Relaxed structures from a DFT study of Co on Al's site in In3AlAs4 (P-43m)

They can include metastable forms and reference structures, such as a clean host or a free molecule. Learned potentials proposed many of the starting structures, and made any amorphous part.

A periodic cell (Al5As24CoIn18, atomic moments summing to 1.9 μB), relaxed in r2SCAN+rVV10:
48
Lattice="-5.9727 -5.9727 5.9727 -5.9727 5.9727 5.9727 -5.9727 0 -11.9455" pbc="T T T"
As -7.438 1.445 -7.398
In -8.982 -3.051 -5.975
Al -6 0.004 -5.98
In -8.982 3.051 -5.991
As -10.558 -4.651 -4.575
As -7.433 -1.446 -4.562
As -4.563 1.435 -4.555
As -10.522 1.466 -4.556
In -11.935 -3.043 -3.01
In -5.978 -2.979 -2.997
In -8.973 0.004 -3.005
In -3.004 0.017 -3.001
In -11.943 3.049 -3.012
As -10.525 -1.442 -1.45
As -13.366 1.44 -1.469
As -4.556 -1.416 -1.436
As -7.408 1.422 -1.437
As -10.51 4.564 -1.424
In -8.963 -2.983 -0.004
Al -11.942 0.01 -0.013
Al -5.98 0.004 0.016
Co -0.003 0.002 0.001
In -8.958 2.983 -0.002
As -7.398 -1.45 1.449
As -13.366 -1.415 1.433
As -1.402 -1.308 1.402
As -10.507 1.423 1.437
As -7.406 4.564 1.423
As -4.558 1.44 1.46
In -11.94 -2.976 2.992
In -5.983 -3.045 3.009
In -14.914 0.018 2.996
In -8.944 0.004 3.002
In -3.017 -0.022 3.011
In -5.964 3.05 3.004
As -7.372 -4.65 4.581
As -4.569 -1.463 4.566
As -10.491 -1.439 4.56
As -13.359 1.438 4.552
As -7.393 1.468 4.552
In -8.94 -3.047 5.964
Al -11.923 0.01 5.977
Al -5.977 0.011 5.976
In -8.933 3.051 5.979
As -7.382 -1.465 7.381
As -10.479 1.446 7.402
In -8.933 -0.033 8.932
As -10.551 -1.312 10.55

A periodic cell (Al5As24CoIn18, atomic moments summing to 3.2 μB), relaxed in r2SCAN+rVV10:
48
Lattice="-5.9727 -5.9727 5.9727 -5.9727 5.9727 5.9727 -5.9727 0 -11.9455" pbc="T T T"
As -7.403 1.433 -7.413
In -8.974 -3.005 -5.964
Al -5.978 0.005 -5.973
In -8.974 2.999 -5.999
As -10.588 -4.593 -4.609
As -13.299 4.592 -4.611
As -7.408 -1.433 -4.546
As -10.512 1.435 -4.549
As -4.54 1.435 -4.536
In -11.931 -3 -3.008
In -5.967 -2.972 -2.98
In -8.953 0.008 -2.987
In -2.971 0.014 -2.97
In -11.955 3.001 -3.008
As -10.515 -1.427 -1.439
As -4.539 -1.418 -1.414
As -13.381 1.434 -1.441
As -7.4 1.44 -1.428
As -10.521 4.553 -1.436
In -8.96 -2.98 -0.003
Al -11.945 0.009 -0.012
Al -5.976 0.01 0.013
Co -0.007 0.003 0.003
In -8.96 2.998 -0.002
As -13.38 -1.421 1.413
As -7.404 -1.43 1.438
As -10.519 1.441 1.426
As -4.539 1.437 1.44
As -7.399 4.552 1.435
In -11.952 -2.973 2.978
In -5.987 -3 3.005
In -14.95 0.013 2.964
In -8.966 0.007 2.983
In -2.971 -0.022 2.966
In -5.96 3.006 3.006
As -10.513 -1.431 4.543
As -4.539 -1.434 4.54
As -13.381 1.434 4.532
As -7.405 1.436 4.543
As -7.332 -4.593 4.607
As -4.627 4.602 4.616
In -8.947 -3.006 5.958
Al -11.944 0.005 5.971
Al -5.974 0.002 5.971
In -8.947 2.994 5.992
As -7.408 -1.433 7.403
As -10.518 1.429 7.414
In -8.975 -0.024 8.976

A periodic cell (Al5As24CoIn18, charge +2), relaxed in r2SCAN+rVV10:
48
Lattice="-5.9727 -5.9727 5.9727 -5.9727 5.9727 5.9727 -5.9727 0 -11.9455" pbc="T T T"
In -8.939 0.023 -8.956
As -7.409 1.457 -7.392
In -8.973 -3.006 -5.987
Al -5.993 0 -5.951
In -8.992 3.027 -5.955
As -10.643 -4.683 -4.671
As -7.43 -1.448 -4.538
As -10.514 1.434 -4.547
As -4.534 1.425 -4.533
In -11.96 -3.008 -3.012
In -8.944 0.011 -2.971
In -2.985 -0.016 -2.972
In -11.918 3.025 -3.02
In -5.973 2.982 -2.988
As -10.504 -1.457 -1.457
As -13.384 1.452 -1.459
As -4.56 -1.414 -1.417
As -7.389 1.432 -1.415
As -10.528 4.569 -1.426
As -16.609 -1.28 -1.304
In -8.959 -2.997 -0.001
Al -11.939 0 -0.041
Al -5.98 0.004 0.042
Co -0.008 0 0.006
In -8.962 2.984 -0.003
As -1.325 -1.289 1.308
As -13.362 -1.416 1.414
As -10.525 1.429 1.415
As -7.395 4.569 1.422
As -7.409 -1.459 1.454
As -4.537 1.455 1.462
In -5.958 -3.009 3.007
In -14.935 -0.018 2.969
In -8.97 0.005 2.968
In -11.947 2.981 2.981
In -6.005 3.026 3.013
As -10.489 -1.451 4.532
As -4.538 -1.439 4.538
As -13.387 1.425 4.527
As -7.404 1.433 4.545
As -7.279 -4.68 4.667
Al -11.925 -0.004 5.946
In -8.931 3.022 5.948
In -8.942 -3.008 5.984
Al -5.972 0.003 5.972
As -7.41 -1.435 7.406
As -10.512 1.45 7.393
In -8.978 0.022 8.955

A periodic cell (Al5As24CoIn18, charge +2, atomic moments summing to 1.8 μB), relaxed in r2SCAN+rVV10:
48
Lattice="-5.9727 -5.9727 5.9727 -5.9727 5.9727 5.9727 -5.9727 0 -11.9455" pbc="T T T"
As -7.332 -1.264 -10.583
As -10.525 -1.452 -7.383
As -7.415 1.431 -7.409
In -8.953 -3.026 -5.998
Al -5.994 0 -5.958
In -8.962 3.006 -5.986
As -10.62 -4.659 -4.662
As -10.513 1.447 -4.568
As -7.426 -1.451 -4.544
As -4.538 1.434 -4.539
In -11.96 -3.035 -3.027
In -5.968 -2.976 -2.975
In -14.898 -0.02 -3.004
In -8.953 0.007 -2.985
In -3.002 -0.01 -2.976
In -11.91 3.028 -3.029
As -10.52 -1.457 -1.469
As -13.361 1.451 -1.485
As -4.559 -1.405 -1.393
As -7.395 1.435 -1.428
As -10.522 4.577 -1.432
As -16.564 -1.27 -1.35
In -8.962 -2.978 -0.005
Al -11.926 0.022 -0.046
Al -5.994 0.017 0.047
In -8.957 2.985 -0.003
As -13.36 -1.405 1.389
As -10.518 1.437 1.426
As -7.396 4.582 1.434
As -7.401 -1.464 1.467
As -4.567 1.454 1.48
In -11.949 -2.976 2.972
In -5.958 -3.037 3.026
In -14.922 -0.015 2.968
In -8.964 0.008 2.983
In -3.022 -0.007 3
In -6 3.034 3.023
As -10.499 -1.442 4.543
As -13.385 1.433 4.53
As -7.401 1.449 4.561
As -7.313 -4.657 4.674
In -8.973 -3.024 5.991
Al -11.929 0.008 5.956
Al -5.974 0.001 5.971
In -8.952 3.009 5.972
Co -5.976 5.944 5.973
As -7.396 -1.45 7.38
As -10.501 1.432 7.413

A periodic cell (Al5As24CoIn18, charge +2, atomic moments summing to 3.1 μB), relaxed in r2SCAN+rVV10:
48
Lattice="-5.9727 -5.9727 5.9727 -5.9727 5.9727 5.9727 -5.9727 0 -11.9455" pbc="T T T"
As -7.324 -1.272 -10.573
As -7.435 1.439 -7.388
In -8.965 -3.051 -5.977
Al -6.002 0 -5.958
In -8.973 3.032 -5.969
As -10.598 -4.663 -4.608
As -4.564 1.442 -4.551
As -10.526 1.454 -4.566
As -7.428 -1.454 -4.549
In -11.951 -3.047 -3.006
In -5.961 -2.978 -2.99
In -8.966 0.009 -3.004
In -3.013 0.027 -2.997
In -11.912 3.021 -2.992
As -10.514 -1.45 -1.467
As -13.361 1.43 -1.463
As -4.548 -1.396 -1.414
As -7.409 1.431 -1.435
As -10.515 4.586 -1.424
In -8.965 -2.991 -0.005
Al -11.915 0.001 -0.023
Al -6.007 -0.005 0.024
In -8.951 2.986 -0.002
As -13.367 -1.394 1.415
As -10.502 1.435 1.43
As -7.397 4.596 1.423
As -7.413 -1.457 1.463
As -4.57 1.434 1.459
In -11.954 -2.976 2.981
In -5.973 -3.045 3.004
In -14.91 0.023 2.991
In -8.953 0.01 3
In -3.02 -0.01 3.018
In -5.995 3.027 2.989
As -10.497 -1.445 4.548
As -13.359 1.449 4.54
As -7.335 -4.662 4.623
As -4.562 -1.472 4.563
As -7.386 1.457 4.561
In -8.965 -3.048 5.968
Al -11.919 0.016 5.951
Al -5.971 -0.004 5.971
In -8.938 3.031 5.961
Co -5.979 5.96 5.974
As -7.387 -1.469 7.379
As -10.484 1.442 7.396
In -8.93 -0.024 8.92
As -10.6 -1.272 10.592

A periodic cell (Al5As24CoIn18, charge +4, atomic moments summing to 1.3 μB), relaxed in r2SCAN+rVV10:
48
Lattice="-5.9727 -5.9727 5.9727 -5.9727 5.9727 5.9727 -5.9727 0 -11.9455" pbc="T T T"
In -8.955 0.018 -8.954
As -7.399 1.438 -7.397
In -8.959 -3.002 -5.978
In -8.969 3.003 -5.955
Al -5.986 -0.001 -5.939
As -10.655 -4.676 -4.682
As -10.517 1.43 -4.563
As -13.369 -1.434 -4.546
As -7.417 -1.443 -4.531
As -4.535 1.425 -4.531
In -11.962 -3.013 -3.01
In -8.949 0.014 -2.973
In -2.986 0.001 -2.962
In -11.903 2.996 -3.001
In -5.978 2.981 -2.994
As -10.502 -1.456 -1.46
As -4.551 -1.399 -1.396
As -13.383 1.437 -1.443
As -7.397 1.44 -1.419
As -10.533 4.585 -1.433
As -16.63 -1.265 -1.283
In -8.961 -3.009 -0.005
Al -11.918 -0.004 -0.034
Al -6.006 0.001 0.035
Co -0.009 -0.003 0.006
In -8.961 2.993 -0.003
As -1.301 -1.275 1.299
As -13.362 -1.406 1.401
As -10.52 1.439 1.417
As -4.548 1.449 1.447
As -7.388 4.593 1.426
As -7.416 -1.459 1.455
In -5.958 -3.012 3.004
In -14.934 -0.009 2.959
In -8.969 0.013 2.969
In -11.935 2.985 2.991
In -6.018 3.01 2.999
As -10.5 -1.441 4.527
As -4.542 -1.447 4.541
As -13.386 1.429 4.517
As -7.399 1.432 4.557
As -7.264 -4.668 4.688
Al -11.934 0.003 5.929
In -8.965 -3.001 5.98
Al -5.966 -0.002 5.964
In -8.95 2.995 5.954
As -10.526 1.434 7.399
In -8.97 0.012 8.944

A periodic cell (Al5As24CoIn18, charge +4, atomic moments summing to 2.9 μB), relaxed in r2SCAN+rVV10:
48
Lattice="-5.9727 -5.9727 5.9727 -5.9727 5.9727 5.9727 -5.9727 0 -11.9455" pbc="T T T"
As -7.437 1.429 -7.392
In -8.95 -3.052 -5.994
In -8.966 3.018 -5.967
Al -6.016 0.009 -5.938
As -10.662 -4.666 -4.674
As -13.354 -1.452 -4.562
As -10.523 1.457 -4.568
As -7.45 -1.454 -4.546
As -4.556 1.43 -4.527
In -11.981 -3.047 -3.003
In -8.971 0.017 -2.988
In -3.003 -0.013 -2.974
In -11.907 3.027 -3.018
As -10.511 -1.47 -1.477
As -13.355 1.435 -1.468
As -4.576 -1.403 -1.389
As -7.413 1.445 -1.429
As -10.539 4.611 -1.423
As -16.554 -1.25 -1.338
In -8.975 -3.01 -0.007
Al -11.889 0.013 -0.049
Al -6.026 0.007 0.034
In -8.938 3.029 -0.004
As -13.334 -1.393 1.386
As -1.369 -1.248 1.358
As -10.493 1.451 1.413
As -7.361 4.617 1.432
As -7.416 -1.475 1.469
As -4.572 1.429 1.463
In -14.912 -0.008 2.938
In -5.957 -3.054 2.994
In -11.95 -2.973 2.999
In -8.948 0.021 2.982
In -3.031 -0.021 3.024
In -11.93 2.996 2.957
In -5.995 3.014 3.001
As -10.484 -1.436 4.54
As -13.373 1.436 4.529
As -4.576 -1.473 4.574
As -7.387 1.455 4.565
As -7.293 -4.667 4.722
Al -11.9 0.023 5.937
In -8.98 -3.022 6.002
Al -5.974 0.007 5.976
In -8.939 3.018 5.96
Co -5.977 5.91 5.968
As -10.484 1.436 7.404
In -8.92 -0.023 8.92

A periodic cell (Al5As24CoIn18, charge -2, atomic moments summing to 1.8 μB), relaxed in r2SCAN+rVV10:
48
Lattice="-5.9727 -5.9727 5.9727 -5.9727 5.9727 5.9727 -5.9727 0 -11.9455" pbc="T T T"
As -10.541 -1.442 -7.374
As -7.395 1.425 -7.431
Al -5.971 0.012 -5.99
In -8.967 3.004 -6.042
In -9.014 -3.033 -5.915
As -10.617 -4.632 -4.637
As -7.409 -1.415 -4.558
As -4.537 1.435 -4.541
As -10.523 1.47 -4.546
In -11.887 -3.024 -3.038
In -5.98 -2.957 -2.976
In -8.975 0.016 -3.001
In -12.016 3.017 -3
In -2.938 0.074 -2.94
As -16.49 -1.381 -1.425
As -10.533 -1.41 -1.429
As -4.523 -1.418 -1.431
As -13.397 1.43 -1.424
As -7.401 1.443 -1.44
As -10.514 4.552 -1.448
In -8.963 -2.961 -0.001
Al -11.966 0.015 0.007
Al -5.957 0.012 -0.005
In -8.961 3.006 -0.003
As -13.399 -1.419 1.43
As -7.391 -1.414 1.43
As -1.418 -1.369 1.413
As -10.518 1.445 1.44
As -4.521 1.427 1.42
As -7.408 4.551 1.448
In -14.983 0.074 2.938
In -11.941 -2.956 2.976
In -6.03 -3.025 3.037
In -2.997 -0.063 2.993
In -8.947 0.016 3
In -5.905 3.011 2.993
As -13.386 1.436 4.542
As -7.399 1.47 4.546
As -7.304 -4.632 4.636
As -10.515 -1.413 4.559
In -8.907 -3.031 5.91
Al -11.954 0.014 5.991
Al -5.976 0.012 5.973
In -8.949 3.012 6.041
Co -5.965 5.845 5.961
As -7.379 -1.445 7.375
As -10.524 1.429 7.426
In -8.948 -0.056 8.946

A periodic cell (Al5As24CoIn18, charge -4), relaxed in r2SCAN+rVV10:
48
Lattice="-5.9727 -5.9727 5.9727 -5.9727 5.9727 5.9727 -5.9727 0 -11.9455" pbc="T T T"
As -7.394 1.397 -7.46
As -10.523 -1.452 -7.384
As -10.654 4.687 -7.243
In -8.992 3.01 -6.109
Al -11.939 -0.008 -5.962
Al -5.953 0.027 -6.011
In -9.023 -3.029 -5.862
As -10.644 -4.697 -4.677
As -13.205 4.7 -4.696
As -4.531 1.457 -4.557
As -13.353 -1.457 -4.544
As -7.384 -1.386 -4.544
As -10.532 1.488 -4.547
In -11.844 -3.044 -3.044
In -8.978 0.046 -3.004
In -12.095 3.024 -3.014
In -5.97 -2.93 -2.943
In -14.971 -0.135 -2.921
In -2.912 0.103 -2.942
As -10.52 4.532 -1.458
As -10.543 -1.373 -1.417
As -4.474 -1.421 -1.408
As -13.423 1.414 -1.395
As -7.386 1.454 -1.436
In -8.956 -2.905 0.012
Co -17.897 0.007 0
Al -11.983 0.028 0.033
Al -5.924 0.024 -0.018
In -8.95 3.019 0.01
As -13.427 -1.42 1.424
As -7.369 -1.368 1.437
As -4.476 1.411 1.403
As -10.526 1.462 1.453
As -7.376 4.526 1.477
In -2.939 -0.145 2.922
In -11.943 -2.934 2.962
In -14.987 0.106 2.951
In -8.936 0.053 3.02
In -5.807 3.009 3.031
In -6.062 -3.036 3.059
As -10.526 -1.387 4.561
As -13.379 1.46 4.58
As -7.375 1.485 4.567
As -7.247 -4.703 4.69
In -8.875 -3.029 5.868
Al -11.953 0.029 6.028
In -8.899 3.02 6.128
As -10.513 1.411 7.467

A periodic cell (Al5As24CoIn18, charge -3, atomic moments summing to 1.1 μB), relaxed in r2SCAN+rVV10:
48
Lattice="-5.9727 -5.9727 5.9727 -5.9727 5.9727 5.9727 -5.9727 0 -11.9455" pbc="T T T"
As -7.43 1.413 -7.439
In -8.991 3.031 -6.065
Al -5.988 0.013 -6.008
In -9.024 -3.063 -5.915
As -10.637 -4.675 -4.643
As -7.415 -1.427 -4.562
As -4.56 1.445 -4.565
As -10.528 1.469 -4.554
In -11.886 -3.05 -3.032
In -5.977 -2.952 -2.967
In -14.957 -0.12 -2.95
In -8.979 0.023 -3.013
In -2.939 0.092 -2.964
In -12.038 3.035 -3.023
As -10.537 -1.401 -1.433
As -4.514 -1.411 -1.434
As -13.396 1.419 -1.44
As -7.4 1.436 -1.438
As -10.52 4.544 -1.447
In -8.966 -2.939 0.004
Al -11.971 0.019 0.009
Al -5.953 0.006 -0.003
In -8.961 3.005 -0.002
As -1.307 -1.306 1.306
As -13.406 -1.411 1.43
As -7.385 -1.416 1.448
As -10.522 1.444 1.444
As -4.517 1.407 1.429
As -7.399 4.543 1.445
In -2.96 -0.129 2.941
In -6.025 -3.062 3.042
In -11.948 -2.951 2.97
In -8.944 0.025 3.013
In -14.977 0.091 2.958
In -5.876 3.022 3.006
As -4.564 -1.456 4.562
As -10.519 -1.413 4.561
As -13.373 1.452 4.57
As -7.389 1.469 4.55
As -4.655 4.649 4.648
As -7.294 -4.678 4.655
In -8.906 -3.053 5.904
Al -11.94 0.024 6.008
Al -5.977 -0.007 5.976
In -8.917 3.042 6.054
As -7.388 -1.462 7.387
As -10.483 1.425 7.429
Co -11.929 -0.003 11.927

A periodic cell (Al5As24CoIn18, charge -1, atomic moments summing to 2.6 μB), relaxed in r2SCAN+rVV10:
48
Lattice="-5.9727 -5.9727 5.9727 -5.9727 5.9727 5.9727 -5.9727 0 -11.9455" pbc="T T T"
As -7.402 1.431 -7.42
Al -5.972 0.008 -5.988
In -8.978 2.997 -6.018
In -8.983 -3.004 -5.948
As -10.557 -4.578 -4.582
As -7.4 -1.421 -4.552
As -10.516 1.445 -4.542
As -4.542 1.43 -4.545
In -11.918 -2.999 -3.011
In -5.975 -2.973 -2.981
In -8.965 0.002 -2.993
In -2.965 0.033 -2.967
In -11.986 3.001 -3.003
As -10.525 -1.419 -1.424
As -4.529 -1.429 -1.429
As -13.39 1.43 -1.43
As -7.402 1.435 -1.437
As -10.517 4.544 -1.444
In -8.96 -2.981 -0.003
Al -11.961 0.01 0.005
Al -5.96 0.009 -0.004
In -8.96 2.995 -0.004
As -13.391 -1.431 1.427
As -7.396 -1.422 1.423
As -1.393 -1.392 1.391
As -10.517 1.436 1.435
As -4.53 1.43 1.428
As -7.405 4.541 1.442
In -11.945 -2.973 2.978
In -5.998 -2.998 3.007
In -14.954 0.032 2.963
In -8.954 0.002 2.989
In -2.971 -0.039 2.969
In -5.931 3.003 3.001
As -10.52 -1.42 4.55
As -4.547 -1.429 4.548
As -13.377 1.429 4.542
As -7.402 1.445 4.54
As -7.362 -4.577 4.579
In -8.937 -3.004 5.943
Co -5.977 -5.968 5.974
Al -11.95 0.006 5.988
Al -5.975 0.007 5.974
In -8.943 2.996 6.012
As -7.402 -1.431 7.398
As -10.518 1.43 7.417
In -8.978 -0.039 8.973
As -10.557 -1.387 10.557

A periodic cell (Al5As24CoIn18, charge +1, atomic moments summing to 1.2 μB), relaxed in r2SCAN+rVV10:
48
Lattice="-5.9727 -5.9727 5.9727 -5.9727 5.9727 5.9727 -5.9727 0 -11.9455" pbc="T T T"
In -8.975 -0.006 -8.935
As -10.531 -1.439 -7.384
As -7.419 1.45 -7.401
In -8.966 -3.018 -5.992
Al -11.945 0.02 -5.969
Al -5.988 0.015 -5.966
In -8.969 3.031 -5.982
Co -11.944 5.953 -5.97
As -10.59 -4.634 -4.632
As -7.425 -1.437 -4.554
As -10.511 1.462 -4.552
As -4.535 1.434 -4.531
In -11.951 -3.028 -3.02
In -5.974 -2.973 -2.992
In -8.957 0.008 -2.985
In -2.988 -0.009 -2.97
In -11.927 3.042 -3.019
As -10.518 -1.447 -1.452
As -13.37 1.455 -1.473
As -4.556 -1.415 -1.415
As -16.522 -1.295 -1.367
As -7.393 1.434 -1.425
As -10.517 4.572 -1.427
In -8.958 -2.983 0
Al -11.939 0.021 -0.029
Al -5.974 0.016 0.035
In -8.953 2.994 -0.001
As -13.356 -1.414 1.415
As -1.395 -1.29 1.379
As -10.511 1.435 1.428
As -7.389 4.573 1.433
As -7.395 -1.451 1.458
As -4.546 1.455 1.471
In -11.935 -2.972 2.992
In -5.96 -3.028 3.022
In -14.923 -0.011 2.969
In -8.955 0.006 2.988
In -5.971 3.041 3.016
As -13.382 1.437 4.53
As -7.334 -4.634 4.646
As -10.494 -1.429 4.56
As -7.397 1.463 4.55
In -8.949 -3.016 5.986
Al -11.928 0.023 5.969
In -8.936 3.033 5.974
As -7.385 -1.441 7.387
As -10.489 1.451 7.411
In -8.937 -0.017 8.938

A periodic cell (Al5As24CoIn18, charge +1, atomic moments summing to 2.5 μB), relaxed in r2SCAN+rVV10:
48
Lattice="-5.9727 -5.9727 5.9727 -5.9727 5.9727 5.9727 -5.9727 0 -11.9455" pbc="T T T"
As -7.328 -1.287 -10.557
As -10.535 -1.471 -7.381
As -7.436 1.44 -7.399
In -8.969 -3.053 -5.984
Al -6.006 0.001 -5.967
In -8.973 3.041 -5.978
As -10.591 -4.672 -4.597
As -7.433 -1.458 -4.552
As -4.562 1.443 -4.557
As -10.517 1.455 -4.564
In -11.942 -3.042 -3.009
In -5.968 -2.976 -2.985
In -14.897 -0.028 -3.01
In -8.96 0.009 -3
In -3.014 0.018 -3.006
In -11.916 3.038 -3.011
As -10.518 -1.446 -1.465
As -13.355 1.438 -1.475
As -4.556 -1.4 -1.421
As -7.403 1.43 -1.434
As -10.512 4.578 -1.42
In -8.963 -2.974 -0.005
Al -11.924 0.011 -0.026
Al -5.995 0.006 0.027
Co -0.005 -0.003 0.002
In -8.957 2.984 -0.003
As -13.362 -1.4 1.417
As -10.511 1.433 1.432
As -7.404 4.581 1.421
As -7.404 -1.452 1.463
As -4.571 1.441 1.468
In -11.949 -2.975 2.981
In -5.978 -3.043 3.007
In -14.908 0.014 2.999
In -8.958 0.009 2.997
In -3.025 -0.014 3.006
In -5.993 3.043 3.005
As -7.339 -4.671 4.606
As -10.491 -1.45 4.551
As -13.361 1.443 4.55
As -7.397 1.458 4.559
In -8.955 -3.051 5.975
Al -11.916 0.009 5.965
Al -5.975 0.003 5.972
In -8.94 3.043 5.967
As -7.387 -1.471 7.378
As -10.481 1.441 7.405
As -10.597 -1.29 10.572

A periodic cell (Al5As24CoIn18, charge +1, atomic moments summing to 3.8 μB), relaxed in r2SCAN+rVV10:
48
Lattice="-5.9727 -5.9727 5.9727 -5.9727 5.9727 5.9727 -5.9727 0 -11.9455" pbc="T T T"
As -7.321 -1.351 -10.585
As -10.506 -1.434 -7.403
As -7.401 1.434 -7.407
In -8.969 -3.002 -5.957
Al -5.98 0.004 -5.96
In -8.975 2.988 -5.992
As -10.592 -4.593 -4.615
As -10.52 1.433 -4.553
As -7.402 -1.435 -4.535
As -4.54 1.435 -4.535
In -11.944 -3 -3.009
In -5.959 -2.979 -2.977
In -8.96 0.005 -2.99
In -2.974 0.025 -2.965
In -11.945 2.982 -2.99
As -10.513 -1.435 -1.443
As -4.529 -1.412 -1.406
As -13.386 1.434 -1.433
As -7.402 1.436 -1.432
As -10.523 4.566 -1.436
In -8.962 -2.989 -0.004
Al -11.937 0.004 -0.015
Al -5.986 0 0.015
In -8.957 2.987 -0.003
As -13.389 -1.41 1.407
As -7.411 -1.44 1.441
As -10.514 1.437 1.427
As -4.538 1.435 1.431
As -7.397 4.569 1.435
In -11.958 -2.979 2.97
In -5.977 -2.999 3.008
In -14.949 0.025 2.961
In -8.96 0.005 2.987
In -2.978 -0.008 2.978
In -5.969 2.988 2.987
As -10.519 -1.433 4.534
As -13.378 1.437 4.529
As -7.394 1.434 4.547
As -7.33 -4.595 4.618
In -8.953 -3.001 5.954
Al -11.941 0.006 5.958
Al -5.971 -0.009 5.97
In -8.946 2.981 5.987
Co -5.978 5.96 5.975
As -7.412 -1.431 7.399
As -10.522 1.432 7.409
In -8.968 -0.01 8.962
As -10.605 -1.339 10.593

A periodic cell (Al5As24CoIn18, charge +3, atomic moments summing to 0.7 μB), relaxed in r2SCAN+rVV10:
48
Lattice="-5.9727 -5.9727 5.9727 -5.9727 5.9727 5.9727 -5.9727 0 -11.9455" pbc="T T T"
As -7.276 -1.275 -10.63
As -10.5 -1.43 -7.403
As -7.398 1.449 -7.397
Co -11.95 -5.961 -5.964
In -8.952 -2.986 -5.989
Al -11.942 -0.002 -5.972
In -8.974 2.999 -5.951
Al -5.984 0 -5.939
As -10.635 -4.653 -4.675
As -10.513 1.426 -4.553
As -7.414 -1.442 -4.522
As -4.522 1.432 -4.53
In -11.963 -2.995 -3.008
In -5.962 -2.986 -2.968
In -14.926 0.035 -2.976
In -8.944 0.01 -2.973
In -2.976 -0.008 -2.967
In -11.89 3.006 -3.011
As -10.504 -1.45 -1.454
As -13.367 1.464 -1.451
As -4.547 -1.395 -1.393
As -7.389 1.442 -1.427
As -10.523 4.582 -1.424
In -8.955 -2.986 -0.003
Al -11.92 0.015 -0.035
Al -5.994 0.018 0.04
In -8.956 2.973 -0.003
As -13.363 -1.399 1.398
As -10.517 1.441 1.429
As -7.393 4.582 1.426
As -7.405 -1.454 1.454
As -4.548 1.467 1.459
In -11.945 -2.987 2.97
In -5.948 -2.997 3.01
In -14.939 -0.011 2.963
In -8.964 0.008 2.976
In -2.986 0.033 2.976
In -6.019 3.016 3.013
As -10.495 -1.442 4.525
As -13.389 1.428 4.524
As -7.395 1.429 4.554
As -7.28 -4.653 4.678
Al -11.93 -0.003 5.94
In -8.943 2.995 5.948
In -8.958 -2.989 5.993
As -7.412 -1.424 7.406
As -10.519 1.444 7.402
As -10.645 -1.265 10.646

A periodic cell (Al5As24CoIn18, charge +3, atomic moments summing to 2.4 μB), relaxed in r2SCAN+rVV10:
48
Lattice="-5.9727 -5.9727 5.9727 -5.9727 5.9727 5.9727 -5.9727 0 -11.9455" pbc="T T T"
In -8.98 -0.009 -8.929
As -10.53 -1.452 -7.384
As -7.417 1.435 -7.394
In -8.955 -3.029 -5.991
In -8.963 3.007 -5.972
Al -5.991 0.005 -5.947
As -10.638 -4.653 -4.661
As -10.519 1.448 -4.568
As -7.427 -1.446 -4.545
As -4.538 1.432 -4.53
In -11.967 -3.036 -3.016
In -5.965 -2.978 -2.988
In -8.959 0.011 -2.985
In -2.999 -0.009 -2.967
In -11.91 3.008 -3.007
As -10.515 -1.457 -1.467
As -13.371 1.436 -1.47
As -4.555 -1.403 -1.394
As -7.401 1.437 -1.425
As -10.532 4.585 -1.434
As -16.57 -1.258 -1.333
In -8.964 -2.996 -0.004
Al -11.92 0.008 -0.038
Al -6.004 0.004 0.04
In -8.954 2.997 -0.004
As -1.354 -1.256 1.349
As -13.363 -1.403 1.395
As -10.511 1.441 1.42
As -7.381 4.595 1.432
As -7.41 -1.464 1.465
As -4.56 1.441 1.469
In -11.95 -2.979 2.98
In -5.952 -3.034 3.013
In -14.923 -0.013 2.965
In -8.961 0.012 2.98
In -5.998 3.017 3.002
As -10.499 -1.437 4.543
As -13.384 1.44 4.519
As -7.393 1.45 4.56
As -7.295 -4.649 4.68
Al -11.93 0.02 5.94
In -8.977 -3.026 5.984
Al -5.97 0.002 5.969
In -8.948 3.006 5.962
Co -5.977 5.943 5.973
As -7.389 -1.447 7.38
As -10.5 1.437 7.401
In -8.942 -0.023 8.922

A periodic cell (Al5As24CoIn18, charge +3, atomic moments summing to 3.7 μB), relaxed in r2SCAN+rVV10:
48
Lattice="-5.9727 -5.9727 5.9727 -5.9727 5.9727 5.9727 -5.9727 0 -11.9455" pbc="T T T"
As -7.328 -1.266 -10.568
As -7.453 1.435 -7.387
In -8.958 -3.068 -5.979
Al -11.947 0.007 -5.967
Al -6.018 0.007 -5.952
In -8.976 3.041 -5.961
As -10.618 -4.678 -4.612
As -7.446 -1.458 -4.552
As -10.529 1.462 -4.562
As -4.582 1.445 -4.546
In -11.968 -3.052 -2.995
In -14.892 -0.026 -3.024
In -8.975 0.015 -3.004
In -3.01 0.028 -3.007
In -11.908 3.034 -2.996
In -5.982 2.999 -2.97
As -10.51 -1.46 -1.476
As -13.352 1.424 -1.458
As -4.563 -1.397 -1.416
As -7.418 1.434 -1.436
As -10.521 4.605 -1.411
In -8.975 -3.001 -0.007
Al -11.891 -0.002 -0.028
Al -6.019 -0.002 0.015
In -8.941 3.004 -0.004
As -13.346 -1.39 1.411
As -10.49 1.438 1.424
As -7.385 4.61 1.42
As -7.415 -1.463 1.466
As -4.573 1.422 1.453
In -5.978 -3.059 2.985
In -14.898 0.026 2.97
In -8.94 0.02 3.002
In -3.035 -0.026 3.023
In -11.926 2.995 2.956
In -5.994 3.026 2.978
As -10.485 -1.439 4.546
As -4.581 -1.489 4.576
As -13.352 1.451 4.55
As -7.378 1.463 4.562
As -7.339 -4.682 4.656
Al -11.901 0.016 5.948
In -8.966 -3.037 5.984
In -8.93 3.04 5.953
Co -5.976 5.943 5.967
As -7.382 -1.466 7.38
As -10.473 1.442 7.398
As -10.592 -1.271 10.588
